Relaxed point defects in AlSc2Cu3O6 (P6322)

Each is one defect in a periodic cell, named by the atoms that it adds and removes. Nearby atoms may have rearranged, and its site needn't be the most stable one. Unless it was free, the lattice is the bulk crystal's, which may come from another functional.

One O vacancy (Al8Cu24O47Sc16, charge +1, atomic moments summing to 0.6 μB), relaxed in r2SCAN:
95
Lattice="10.7284 0 0 5.3642 9.291 0 0 0 11.2928" pbc="T T T"
Cu 3.393 0.064 0.012
Cu 3.495 2.959 0.01
Cu 9.081 2.977 0.01
Cu 11.538 4.521 0.009
Cu 8.955 6.275 0.002
Cu 1.075 1.655 0.121
O 6.194 1.674 1.82
O 3.723 3.102 1.828
O 9.121 3.13 1.847
O 6.194 4.514 1.819
O 8.853 6.332 1.83
O 14.216 6.309 1.817
O 6.39 7.75 1.83
O 11.775 7.754 1.821
O 8.888 9.167 1.834
O 14.252 9.158 1.824
O 11.516 4.51 1.851
Sc 2.767 1.54 2.834
Sc 8.054 1.555 2.783
Al 5.381 3.1 2.813
Sc 13.404 4.646 2.814
Sc 8.02 4.677 2.835
Sc 5.357 6.168 2.786
Sc 10.716 6.238 2.805
Al 13.404 7.733 2.813
Al 8.041 7.754 2.819
Sc 10.757 9.287 2.828
Al 10.65 3.242 2.938
Sc 5.33 9.21 2.879
O 9.99 1.684 3.732
O 12.322 3.02 3.729
O 4.556 1.674 3.813
O 7.024 3.091 3.808
O 4.535 4.509 3.802
O 7.202 6.34 3.816
O 12.581 6.313 3.809
O 15.052 7.72 3.817
O 9.685 7.764 3.82
O 7.208 9.205 3.783
O 12.619 9.176 3.807
O 9.867 4.601 3.864
Cu 7.242 0.003 5.64
Cu 1.842 0.052 5.623
Cu 4.422 1.619 5.648
Cu 9.871 1.608 5.604
Cu 1.71 2.931 5.599
Cu 7.118 3.025 5.643
Cu 4.564 4.645 5.634
Cu 7.097 6.26 5.649
Cu 12.456 6.268 5.642
Cu 9.889 4.704 5.688
Cu 4.439 7.661 5.65
Cu 9.803 7.674 5.652
O 9.696 1.538 7.441
O 1.858 2.961 7.438
O 1.856 0.12 7.457
O 7.218 0.122 7.468
O 4.321 1.538 7.474
O 7.229 2.97 7.474
O 4.544 4.761 7.462
O 9.903 4.769 7.505
O 7.01 6.178 7.478
O 12.363 6.184 7.471
O 4.549 7.613 7.473
O 9.91 7.615 7.481
Sc 2.68 4.636 8.447
Sc 0.007 0.004 8.481
Al 2.667 1.54 8.466
Al 8.05 1.542 8.456
Sc 5.359 3.087 8.463
Sc 10.733 3.078 8.468
Sc 8.049 4.633 8.495
Al 5.363 6.187 8.466
Al 10.729 6.184 8.488
Sc 8.043 7.737 8.455
Sc 13.413 7.736 8.455
Sc 10.722 9.288 8.482
O 3.486 0.123 9.47
O 8.872 0.123 9.458
O 1.031 1.545 9.483
O 6.404 1.545 9.462
O 8.881 2.948 9.475
O 3.483 2.962 9.464
O 11.564 4.745 9.478
O 6.177 4.762 9.463
O 3.717 6.183 9.454
O 9.083 6.196 9.476
O 6.186 7.615 9.465
O 11.554 7.611 9.465
Cu 8.908 0.014 11.288
Cu 6.316 1.607 11.285
Cu 6.179 4.662 11.285
Cu 14.347 6.271 11.277
Cu 6.283 7.713 11.291
Cu 11.684 7.682 11.284

One Sc vacancy (Al8Cu24O48Sc15, charge -3), relaxed in r2SCAN:
95
Lattice="10.7284 0 0 5.3642 9.291 0 0 0 11.2928" pbc="T T T"
Cu 8.846 0.001 0.008
Cu 1.011 1.584 0.009
Cu 3.621 3.01 0.009
Cu 8.91 2.978 0.01
Cu 11.538 4.726 0.01
Cu 8.992 6.276 0.009
O 6.184 1.672 1.828
O 11.547 1.674 1.837
O 3.726 3.1 1.84
O 9.088 3.098 1.837
O 6.186 4.52 1.825
O 11.55 4.515 1.839
O 8.863 6.32 1.84
O 14.234 6.318 1.826
O 6.401 7.74 1.826
O 11.767 7.743 1.828
O 8.868 9.163 1.829
O 14.231 9.159 1.84
Sc 10.726 0.002 2.82
Sc 8.051 1.548 2.821
Sc 2.68 1.551 2.82
Al 5.365 3.096 2.821
Al 10.729 3.095 2.822
Sc 2.68 4.64 2.821
Sc 8.049 4.641 2.82
Sc 5.364 6.191 2.822
Sc 10.729 6.188 2.822
Al 8.045 7.74 2.82
Al 13.411 7.74 2.82
Sc 10.728 9.289 2.82
O 4.546 1.671 3.812
O 9.911 1.673 3.806
O 7.004 3.097 3.8
O 12.37 3.096 3.806
O 4.545 4.518 3.818
O 9.906 4.514 3.806
O 7.224 6.316 3.816
O 12.595 6.319 3.8
O 9.689 7.743 3.812
O 15.055 7.739 3.816
O 7.223 9.159 3.799
O 12.587 9.162 3.813
Cu 1.886 0.002 5.631
Cu 9.719 1.579 5.633
Cu 1.82 2.978 5.633
Cu 7.108 3.012 5.631
Cu 9.924 4.724 5.634
Cu 12.466 6.274 5.632
Cu 7.247 0.001 5.652
Cu 4.419 1.626 5.651
Cu 4.546 4.65 5.66
Cu 7.109 6.247 5.659
Cu 4.442 7.677 5.659
Cu 9.793 7.659 5.651
O 1.883 0.104 7.445
O 9.559 1.423 7.406
O 2.037 2.917 7.404
O 7.2 2.962 7.445
O 9.866 4.946 7.406
O 12.38 6.219 7.447
O 7.199 0.094 7.475
O 4.365 1.536 7.474
O 4.518 4.78 7.477
O 7.012 6.163 7.478
O 4.567 7.634 7.478
O 9.897 7.655 7.475
Sc 5.366 -0.001 8.466
Sc 10.733 0.201 8.467
Al 2.672 1.552 8.467
Al 8.059 1.554 8.467
Sc 5.365 3.134 8.466
Sc 8.223 4.541 8.469
Sc 13.236 4.541 8.468
Al 5.365 6.192 8.467
Al 10.73 6.179 8.469
Sc 8.012 7.722 8.467
Sc 13.446 7.72 8.469
O 3.535 0.093 9.459
O 8.851 0.105 9.487
O 1.174 1.421 9.531
O 6.364 1.536 9.458
O 8.697 2.916 9.531
O 3.533 2.961 9.488
O 6.214 4.779 9.456
O 11.594 4.946 9.531
O 3.719 6.163 9.456
O 9.079 6.22 9.488
O 6.164 7.632 9.457
O 11.561 7.656 9.459
Cu 3.484 0.002 11.282
Cu 6.308 1.628 11.28
Cu 6.19 4.65 11.275
Cu 3.621 6.252 11.275
Cu 6.285 7.675 11.276
Cu 11.665 7.658 11.281

One interstitial O atom (Al8Cu24O49Sc16, charge -2), relaxed in r2SCAN:
97
Lattice="10.7284 0 0 5.3642 9.291 0 0 0 11.2928" pbc="T T T"
Cu 3.443 0.002 0.007
Cu 6.363 1.601 0.017
Cu 1.085 1.874 0.003
Cu 3.575 2.97 0.017
Cu 9.007 2.975 0.006
Cu 6.146 4.708 0.018
Cu 3.643 6.308 0.005
Cu 6.447 7.411 0.004
O 5.364 9.285 0.002
Cu 13.924 9.29 0.003
O 9.094 3.039 1.842
O 11.518 4.556 1.837
O 8.918 6.326 1.838
O 14.275 6.352 1.842
O 11.749 7.694 1.837
O 8.815 9.186 1.843
O 6.226 1.699 1.851
O 11.666 1.817 1.858
O 3.725 3.046 1.85
O 6.141 4.539 1.853
O 6.473 7.567 1.86
O 14.046 9.19 1.859
Sc 16.09 9.289 2.139
Sc 5.357 0.01 2.694
Sc 2.696 4.641 2.694
Sc 8.038 4.631 2.692
Al 5.364 3.094 2.83
Al 10.739 3.095 2.868
Sc 10.729 6.191 2.903
Al 8.043 7.731 2.869
Al 13.404 7.747 2.868
Sc 2.647 1.529 3.006
Sc 8.081 1.526 3.006
Sc 5.365 6.232 3.006
O 4.581 1.65 3.834
O 9.975 1.625 3.8
O 7.007 3.136 3.833
O 12.391 3.189 3.85
O 4.506 4.495 3.834
O 9.868 4.498 3.822
O 7.298 6.251 3.848
O 12.625 6.292 3.822
O 9.693 7.782 3.822
O 15.06 7.821 3.801
O 7.155 9.128 3.801
O 12.498 9.132 3.848
Cu 9.87 4.671 5.643
Cu 12.476 6.206 5.643
Cu 9.841 7.696 5.644
Cu 9.895 1.443 5.652
Cu 4.476 1.589 5.659
Cu 1.807 3.132 5.652
Cu 7.112 3.077 5.658
Cu 4.506 4.615 5.658
Cu 7.173 6.158 5.651
Cu 4.53 7.846 5.653
Cu 7.035 9.287 5.653
Cu 12.477 9.289 5.651
O 1.777 0.157 7.505
O 7.131 0.155 7.453
O 4.326 1.502 7.479
O 9.702 1.457 7.504
O 1.934 3.035 7.455
O 7.262 2.992 7.479
O 4.504 4.791 7.478
O 9.87 4.791 7.469
O 7.027 6.097 7.454
O 12.372 6.147 7.469
O 9.945 7.637 7.469
O 4.613 7.671 7.506
Sc 10.729 3.054 8.297
Sc 8.011 7.76 8.297
Sc 13.442 7.762 8.296
Al 8.041 1.538 8.436
Al 2.678 1.555 8.436
Sc 5.364 3.095 8.392
Al 5.373 6.19 8.436
Al 10.729 6.192 8.472
Sc 8.058 4.641 8.611
Sc 13.407 4.656 8.611
Sc 10.72 9.279 8.611
Sc 5.365 9.29 9.122
O 8.684 0.096 9.441
O 1.107 1.719 9.441
O 9.089 6.24 9.448
O 6.301 7.468 9.441
O 3.451 0.103 9.463
O 6.385 1.595 9.464
O 8.911 2.934 9.462
O 3.555 2.96 9.464
O 6.152 4.729 9.464
O 11.507 4.747 9.45
O 3.729 6.25 9.461
O 11.59 7.588 9.45
Cu 11.522 4.58 11.286
Cu 8.94 6.321 11.284
Cu 11.728 7.682 11.285

One interstitial O atom (Al8Cu24O49Sc16, charge -1, atomic moments summing to 1 μB), loosely relaxed in r2SCAN:
97
Lattice="10.7284 0 0 5.3642 9.291 0 0 0 11.2928" pbc="T T T"
O 10.745 0.108 0.007
Cu 6.364 1.616 0.016
Cu 1.058 1.805 0.006
Cu 3.6 2.963 0.019
Cu 8.991 2.997 0.003
Cu 6.144 4.708 0.015
Cu 14.363 6.297 0.002
Cu 6.369 7.508 0.009
Cu 8.822 9.284 0.009
Cu 14.035 9.266 0.002
O 6.229 1.692 1.845
O 3.721 3.04 1.847
O 9.094 3.038 1.837
O 6.142 4.536 1.846
O 11.519 4.55 1.83
O 8.91 6.328 1.835
O 14.272 6.345 1.838
O 11.753 7.694 1.83
O 8.814 9.188 1.845
O 11.668 1.803 1.857
O 6.448 7.592 1.867
O 14.073 9.185 1.856
Sc 10.727 0.001 2.326
Sc 5.357 0 2.7
Sc 2.697 4.646 2.705
Sc 8.038 4.63 2.697
Al 5.368 3.092 2.829
Al 10.737 3.097 2.859
Sc 10.725 6.195 2.91
Al 8.037 7.73 2.861
Al 13.404 7.744 2.858
Sc 2.666 1.53 3.014
Sc 8.071 1.528 2.995
Sc 5.365 6.215 2.993
O 4.59 1.646 3.833
O 9.982 1.605 3.794
O 7.01 3.133 3.832
O 12.387 3.18 3.843
O 4.504 4.487 3.832
O 9.871 4.496 3.818
O 7.291 6.255 3.843
O 12.624 6.293 3.82
O 9.686 7.782 3.823
O 15.072 7.829 3.796
O 7.134 9.133 3.803
O 12.507 9.131 3.841
Cu 9.894 1.444 5.648
Cu 9.87 4.67 5.641
Cu 7.165 6.163 5.65
Cu 12.473 6.204 5.643
Cu 9.837 7.697 5.645
Cu 4.527 7.837 5.648
Cu 12.486 9.289 5.648
Cu 4.48 1.587 5.66
Cu 1.802 3.122 5.651
Cu 7.114 3.073 5.659
Cu 4.506 4.61 5.659
Cu 7.037 9.287 5.657
O 1.77 0.153 7.509
O 7.141 0.153 7.454
O 4.327 1.502 7.483
O 9.712 1.452 7.503
O 1.928 3.023 7.458
O 7.264 2.987 7.483
O 4.505 4.786 7.482
O 9.867 4.793 7.468
O 7.02 6.104 7.456
O 12.367 6.142 7.47
O 9.943 7.637 7.472
O 4.608 7.675 7.499
Sc 10.728 3.073 8.294
Sc 8.016 7.747 8.312
Sc 13.43 7.754 8.301
Al 8.043 1.533 8.442
Al 2.682 1.554 8.441
Sc 5.368 3.092 8.393
Al 5.372 6.191 8.441
Al 10.725 6.191 8.472
Sc 8.055 4.644 8.6
Sc 13.406 4.652 8.596
Sc 10.724 9.278 8.6
Sc 10.727 0 8.971
O 8.711 0.086 9.44
O 1.099 1.707 9.448
O 6.278 7.497 9.442
O 3.454 0.101 9.465
O 6.395 1.587 9.473
O 8.915 2.934 9.459
O 3.548 2.955 9.476
O 6.151 4.732 9.465
O 11.507 4.742 9.458
O 3.721 6.243 9.458
O 9.085 6.239 9.456
O 11.591 7.587 9.454
Cu 11.512 4.609 11.287
Cu 8.936 6.325 11.286
Cu 11.73 7.669 11.284

One interstitial Sc atom (Al8Cu24O48Sc17, charge +3), loosely relaxed in r2SCAN:
97
Lattice="10.7284 0 0 5.3642 9.291 0 0 0 11.2928" pbc="T T T"
Cu 8.847 0 0.024
Cu 6.306 1.607 0.026
Cu 3.622 3.035 0.047
Cu 8.899 3.075 0.027
Cu 11.529 4.761 0.034
Cu 3.607 6.246 0.003
Cu 8.981 6.251 0.008
Cu 11.72 7.659 0.02
Cu 9.824 9.198 0.011
Sc 1.897 0.206 0.22
O 1.01 1.475 1.667
O 6.457 7.895 1.685
O 8.821 9.257 1.709
O 6.203 1.701 1.848
O 9.121 3.131 1.846
O 6.195 4.538 1.819
O 14.227 6.337 1.824
O 8.882 6.367 1.831
O 11.783 7.773 1.841
O 3.718 3.096 1.875
O 11.546 4.538 1.856
O 14.266 9.2 1.853
Al 5.381 3.126 2.844
Sc 8.04 4.686 2.843
Sc 5.358 6.204 2.81
Al 8.07 7.765 2.834
Al 13.427 7.77 2.835
Sc 5.407 0.037 2.872
Sc 10.722 0.027 2.929
Sc 8.061 1.579 2.851
Al 10.699 3.204 2.914
Sc 13.421 4.679 2.851
Sc 10.739 6.243 2.872
Sc 2.719 1.603 3.005
O 9.966 1.727 3.815
O 7.025 3.133 3.831
O 12.336 3.115 3.844
O 4.56 4.562 3.816
O 12.603 6.349 3.835
O 7.201 6.378 3.775
O 15.079 7.746 3.815
O 9.687 7.811 3.81
O 7.25 9.163 3.833
O 12.609 9.194 3.837
O 4.587 1.69 3.875
O 9.884 4.589 3.855
Cu 4.561 4.653 5.65
Cu 7.068 6.288 5.619
Cu 4.437 7.639 5.647
Cu 4.414 1.577 5.711
Cu 9.835 1.664 5.672
Cu 7.107 3.016 5.664
Cu 12.403 2.954 5.703
Cu 9.913 4.645 5.687
Cu 12.466 6.282 5.667
Cu 9.789 7.712 5.658
Cu 7.262 9.29 5.688
Cu 12.574 9.282 5.674
O 1.851 0.109 7.542
O 7.192 0.093 7.506
O 9.685 1.532 7.507
O 7.195 2.924 7.493
O 4.514 4.722 7.478
O 9.904 4.72 7.514
O 6.981 6.16 7.454
O 12.345 6.159 7.494
O 4.524 7.582 7.476
O 9.89 7.596 7.495
O 4.276 1.477 7.551
O 1.801 2.89 7.557
Sc 8.018 4.61 8.443
Al 5.334 6.147 8.449
Sc 8.024 7.683 8.443
Sc 16.051 9.244 8.445
Al 8.023 1.514 8.495
Sc 5.335 3.058 8.48
Sc 10.686 3.079 8.521
Sc 2.661 4.608 8.462
Al 10.707 6.164 8.492
Sc 13.396 7.703 8.473
Sc 10.72 9.253 8.479
Al 2.659 1.505 8.553
O 8.853 0.091 9.489
O 6.377 1.515 9.5
O 3.472 2.934 9.522
O 8.816 2.953 9.502
O 6.165 4.736 9.468
O 11.543 4.761 9.504
O 3.702 6.15 9.475
O 9.055 6.158 9.477
O 6.163 7.57 9.467
O 11.541 7.585 9.498
O 3.399 0.045 9.68
O 1.044 1.391 9.703
Cu 11.238 2.374 11.291
Cu 6.163 4.615 11.29
Cu 6.093 7.191 11.267

One interstitial Sc atom (Al8Cu24O48Sc17, charge +2, atomic moments summing to 0.7 μB), relaxed in r2SCAN:
97
Lattice="10.7284 0 0 5.3642 9.291 0 0 0 11.2928" pbc="T T T"
Cu 8.82 0.002 0.026
Cu 6.321 1.594 0.031
Cu 11.203 2.364 0.006
Cu 3.663 2.979 0.043
Cu 8.869 3.04 0.032
Cu 11.514 4.768 0.036
Cu 9.016 6.281 0.013
Cu 11.704 7.674 0.023
Cu 9.857 9.25 0.009
Sc 1.912 0.216 0.197
O 0.997 1.493 1.672
O 6.434 7.862 1.705
O 8.738 9.254 1.71
O 6.187 4.549 1.82
O 14.254 6.332 1.823
O 8.905 6.375 1.84
O 6.272 1.76 1.871
O 3.733 3.062 1.874
O 9.117 3.101 1.853
O 11.528 4.54 1.86
O 11.82 7.678 1.865
O 14.243 9.204 1.861
Sc 5.404 0.027 2.649
Sc 2.695 4.661 2.789
Sc 8.052 4.682 2.785
Sc 5.366 6.199 2.838
Al 8.067 7.766 2.841
Al 13.427 7.755 2.849
Sc 10.714 0.022 2.887
Sc 8.05 1.569 2.939
Al 5.391 3.117 2.862
Al 10.704 3.19 2.905
Sc 10.745 6.247 2.949
Sc 2.728 1.581 3.038
O 9.984 1.714 3.824
O 12.345 3.116 3.836
O 7.033 3.175 3.846
O 4.546 4.543 3.813
O 12.642 6.305 3.847
O 7.223 6.365 3.781
O 15.077 7.752 3.818
O 9.697 7.854 3.801
O 7.221 9.151 3.843
O 12.565 9.17 3.829
O 4.611 1.647 3.862
O 9.874 4.564 3.859
Cu 4.541 4.663 5.643
Cu 7.081 6.277 5.622
Cu 4.45 7.638 5.644
Cu 1.877 -0.001 5.689
Cu 4.45 1.487 5.71
Cu 9.855 1.66 5.674
Cu 12.416 2.977 5.695
Cu 7.129 3.066 5.664
Cu 9.897 4.625 5.689
Cu 12.497 6.227 5.665
Cu 9.812 7.798 5.663
Cu 12.483 9.283 5.673
O 1.827 0.121 7.535
O 7.153 0.112 7.515
O 9.682 1.53 7.504
O 1.816 2.905 7.548
O 7.224 2.96 7.479
O 4.503 4.736 7.47
O 9.893 4.736 7.515
O 12.351 6.127 7.478
O 6.983 6.162 7.458
O 4.535 7.591 7.47
O 9.907 7.641 7.511
O 4.285 1.431 7.568
Sc 5.341 3.053 8.422
Sc 8.027 7.7 8.414
Sc 13.38 7.713 8.414
Al 2.65 1.51 8.539
Al 8.022 1.528 8.479
Sc 10.694 3.079 8.517
Sc 2.665 4.612 8.504
Sc 8.02 4.625 8.489
Al 5.332 6.151 8.451
Al 10.713 6.171 8.475
Sc 16.041 9.251 8.472
Sc 10.724 9.262 8.678
O 8.836 0.09 9.483
O 6.416 1.6 9.481
O 3.488 2.924 9.513
O 8.832 2.959 9.498
O 6.148 4.735 9.461
O 11.536 4.753 9.501
O 3.7 6.172 9.465
O 9.062 6.186 9.478
O 11.592 7.528 9.477
O 6.161 7.573 9.467
O 3.289 0.05 9.714
O 1.007 1.434 9.677
Cu 6.154 4.603 11.286
Cu 14.327 6.271 11.289
Cu 6.085 7.205 11.271

One interstitial Al atom (Al9Cu24O48Sc16, charge +3), loosely relaxed in r2SCAN:
97
Lattice="10.7284 0 0 5.3642 9.291 0 0 0 11.2928" pbc="T T T"
Cu 3.591 2.973 0.038
Cu 14.281 9.289 0.034
Al 1.749 0.055 0.96
O 0.953 1.444 1.816
O 6.169 1.654 1.794
O 9.132 3.09 1.795
O 6.167 4.52 1.799
O 11.532 4.47 1.795
O 14.239 6.316 1.802
O 8.836 6.361 1.82
O 11.765 7.761 1.795
O 6.406 7.893 1.788
O 8.73 9.238 1.789
O 3.681 3.009 1.879
O 14.329 9.149 1.875
Sc 8.043 1.552 2.733
Al 5.375 3.086 2.801
Sc 8.039 4.632 2.791
Sc 13.401 4.647 2.751
Sc 5.332 6.141 2.837
Sc 10.735 6.19 2.784
Al 13.405 7.726 2.8
Sc 10.78 9.287 2.841
Al 10.69 3.154 2.865
Al 8.08 7.674 2.947
Sc 2.74 1.62 3.191
Sc 15.993 9.274 3.201
O 9.892 1.745 3.826
O 7.026 3.092 3.773
O 12.308 3.139 3.83
O 4.522 4.503 3.789
O 9.876 4.565 3.797
O 7.188 6.305 3.792
O 12.571 6.302 3.775
O 9.712 7.762 3.791
O 12.607 9.173 3.784
O 4.64 1.657 3.861
O 15.013 7.647 3.86
O 7.251 9.11 3.873
Cu 7.251 0.007 5.623
Cu 7.115 3.019 5.619
Cu 4.552 4.646 5.627
Cu 9.896 4.692 5.628
Cu 7.074 6.23 5.63
Cu 12.467 6.263 5.621
Cu 9.833 7.667 5.626
Cu 4.495 1.633 5.68
Cu 9.756 1.683 5.661
Cu 12.436 3.071 5.665
Cu 15.114 7.599 5.683
Cu 7.269 9.266 5.703
O 9.905 7.607 7.447
O 1.862 0.14 7.513
O 7.258 0.12 7.454
O 9.686 1.538 7.475
O 4.318 1.568 7.483
O 1.872 2.979 7.476
O 7.219 2.968 7.457
O 4.54 4.762 7.456
O 9.898 4.789 7.452
O 7.003 6.192 7.454
O 12.376 6.198 7.46
O 4.544 7.622 7.491
Sc 5.384 0 8.372
Sc 10.718 3.115 8.4
Sc 8.042 4.644 8.441
Al 5.359 6.18 8.438
Sc 8.056 7.732 8.445
Sc 10.72 0.006 8.474
Al 8.047 1.547 8.472
Al 2.69 1.564 8.487
Sc 5.365 3.098 8.474
Sc 2.685 4.65 8.46
Al 10.728 6.198 8.459
Sc 13.41 7.74 8.478
O 3.546 0.117 9.448
O 6.397 1.53 9.448
O 6.186 7.595 9.447
O 11.535 7.634 9.45
O 8.874 0.124 9.497
O 1.024 1.583 9.466
O 3.5 2.974 9.5
O 8.871 2.979 9.45
O 6.188 4.776 9.46
O 11.545 4.772 9.451
O 3.728 6.185 9.465
O 9.08 6.194 9.464
Cu 3.907 0.009 11.23
Cu 11.518 1.943 11.243
Cu 6.142 7.397 11.248
Cu 6.239 1.527 11.262
Cu 9.05 3.025 11.259
Cu 11.497 4.599 11.26
Cu 6.146 4.686 11.275
Cu 3.67 6.26 11.278
Cu 8.977 6.283 11.283
Cu 11.596 7.755 11.266

One interstitial Al atom (Al9Cu24O48Sc16, charge +2, atomic moments summing to 0.7 μB), loosely relaxed in r2SCAN:
97
Lattice="10.7284 0 0 5.3642 9.291 0 0 0 11.2928" pbc="T T T"
Cu 3.586 2.964 0.035
Cu 14.287 9.289 0.037
Al 1.739 0.049 0.913
O 6.172 1.657 1.793
O 9.13 3.081 1.796
O 6.172 4.516 1.797
O 11.536 4.471 1.794
O 14.236 6.318 1.799
O 8.839 6.356 1.828
O 11.765 7.755 1.793
O 6.407 7.88 1.844
O 8.733 9.229 1.829
O 0.943 1.455 1.86
O 3.684 3.012 1.877
O 14.323 9.148 1.878
Sc 8.04 1.544 2.739
Sc 13.409 4.646 2.75
Al 5.373 3.089 2.802
Sc 8.043 4.628 2.79
Sc 5.347 6.16 2.812
Sc 10.734 6.186 2.785
Al 13.403 7.729 2.802
Sc 10.755 9.283 2.813
Al 10.702 3.132 2.854
Al 8.073 7.685 2.948
Sc 2.726 1.604 3.173
Sc 16.011 9.276 3.191
O 9.884 1.74 3.836
O 7.025 3.09 3.772
O 12.318 3.145 3.829
O 4.529 4.513 3.783
O 9.884 4.551 3.79
O 7.2 6.292 3.801
O 12.573 6.301 3.773
O 9.715 7.75 3.801
O 12.591 9.17 3.781
O 4.637 1.656 3.851
O 15.012 7.648 3.856
O 7.253 9.109 3.913
Cu 7.249 0.007 5.618
Cu 7.116 3.018 5.616
Cu 4.552 4.648 5.621
Cu 9.898 4.689 5.622
Cu 7.091 6.219 5.636
Cu 12.466 6.26 5.617
Cu 9.828 7.654 5.634
Cu 4.495 1.641 5.67
Cu 9.75 1.671 5.669
Cu 12.45 3.083 5.659
Cu 15.111 7.608 5.679
Cu 7.264 9.259 5.733
O 7.256 0.122 7.448
O 9.896 4.792 7.446
O 1.86 0.136 7.536
O 9.684 1.527 7.482
O 4.319 1.579 7.472
O 1.882 2.99 7.466
O 7.221 2.969 7.452
O 4.542 4.768 7.451
O 7.014 6.194 7.456
O 12.375 6.2 7.453
O 4.54 7.633 7.485
O 9.894 7.603 7.455
Sc 5.375 0.001 8.369
Sc 10.721 3.109 8.399
Sc 8.042 4.645 8.436
Al 5.361 6.186 8.428
Sc 10.729 0.008 8.521
Al 8.045 1.546 8.468
Al 2.689 1.567 8.488
Sc 5.366 3.1 8.47
Sc 13.413 4.654 8.459
Al 10.727 6.199 8.455
Sc 8.05 7.744 8.497
Sc 13.411 7.743 8.467
O 3.573 0.129 9.431
O 6.398 1.534 9.442
O 1.018 1.615 9.439
O 8.867 2.98 9.446
O 6.187 4.771 9.45
O 11.544 4.778 9.443
O 6.17 7.57 9.438
O 11.539 7.634 9.442
O 8.862 0.124 9.498
O 3.503 2.98 9.493
O 3.723 6.188 9.455
O 9.084 6.187 9.469
Cu 3.95 0.014 11.237
Cu 11.495 1.985 11.241
Cu 6.238 1.532 11.259
Cu 9.047 3.019 11.259
Cu 11.499 4.604 11.258
Cu 6.147 4.682 11.27
Cu 3.668 6.267 11.272
Cu 8.975 6.294 11.29
Cu 6.121 7.362 11.265
Cu 11.597 7.753 11.261

O in place of one Cu atom (Al8Cu23O49Sc16, charge -1), loosely relaxed in r2SCAN:
96
Lattice="10.7284 0 0 5.3642 9.291 0 0 0 11.2928" pbc="T T T"
Cu 6.142 4.636 0
Cu 8.994 6.221 0.013
Cu 6.238 7.597 0.013
Cu 11.743 7.582 0.004
Cu 14.194 9.275 0.002
O 6.17 1.679 1.827
O 11.521 1.671 1.815
O 3.709 3.08 1.821
O 9.059 3.076 1.828
O 6.152 4.518 1.831
O 11.517 4.512 1.822
O 8.858 6.313 1.836
O 14.218 6.316 1.828
O 6.369 7.726 1.836
O 11.753 7.718 1.832
O 14.193 9.159 1.834
O 8.826 9.16 1.926
Sc 10.652 9.276 2.737
Sc 2.678 1.492 2.793
Al 5.339 3.085 2.834
Al 10.708 3.082 2.824
Sc 8.026 4.64 2.784
Sc 13.388 4.618 2.782
Sc 5.341 6.189 2.847
Al 13.379 7.736 2.836
Al 8.035 7.76 2.834
Sc 16.068 9.286 2.796
Sc 8.005 1.528 2.854
Sc 10.709 6.189 2.852
O 4.535 1.667 3.833
O 9.884 1.66 3.815
O 6.988 3.107 3.813
O 12.35 3.092 3.804
O 4.509 4.508 3.82
O 9.875 4.501 3.814
O 7.216 6.309 3.814
O 12.585 6.29 3.81
O 15.026 7.744 3.821
O 12.545 9.149 3.832
O 9.689 7.706 3.859
O 7.141 9.149 3.861
Cu 9.796 1.579 5.641
Cu 1.758 3.034 5.624
Cu 7.125 3.054 5.635
Cu 4.533 4.641 5.646
Cu 9.887 4.657 5.639
Cu 7.118 6.235 5.64
Cu 12.482 6.225 5.633
Cu 4.438 7.685 5.647
Cu 1.83 0.005 5.681
Cu 4.448 1.581 5.672
Cu 9.837 7.676 5.683
Cu 12.539 9.288 5.665
O 1.862 0.141 7.514
O 7.195 0.146 7.497
O 4.341 1.508 7.514
O 9.708 1.505 7.468
O 1.898 2.996 7.452
O 7.279 3.009 7.454
O 4.54 4.78 7.473
O 9.887 4.802 7.466
O 7.018 6.152 7.47
O 12.39 6.154 7.455
O 4.592 7.637 7.472
O 9.952 7.643 7.517
Sc 5.389 3.082 8.406
Sc 10.735 3.105 8.369
Sc 8.056 7.701 8.378
Sc 13.415 7.753 8.373
Al 2.677 1.596 8.457
Al 8.071 1.551 8.453
Sc 2.701 4.659 8.535
Al 5.371 6.189 8.466
Al 10.752 6.195 8.469
Sc 8.064 4.635 8.554
Sc 5.385 9.287 8.577
Sc 5.365 0.009 8.708
O 8.929 2.965 9.448
O 11.54 4.748 9.448
O 3.319 0.108 9.485
O 8.868 0.108 9.464
O 1.023 1.614 9.452
O 6.504 1.646 9.458
O 3.528 2.976 9.451
O 6.177 4.759 9.461
O 3.734 6.223 9.453
O 9.098 6.219 9.475
O 11.641 7.547 9.463
O 6.214 7.58 9.469
O 4.413 0.293 10.485
Cu 6.358 1.712 11.29
Cu 11.584 1.701 11.276
Cu 8.995 3.004 11.286
Cu 3.646 3.055 11.28
Cu 11.505 4.633 11.282
Cu 14.351 6.295 11.288
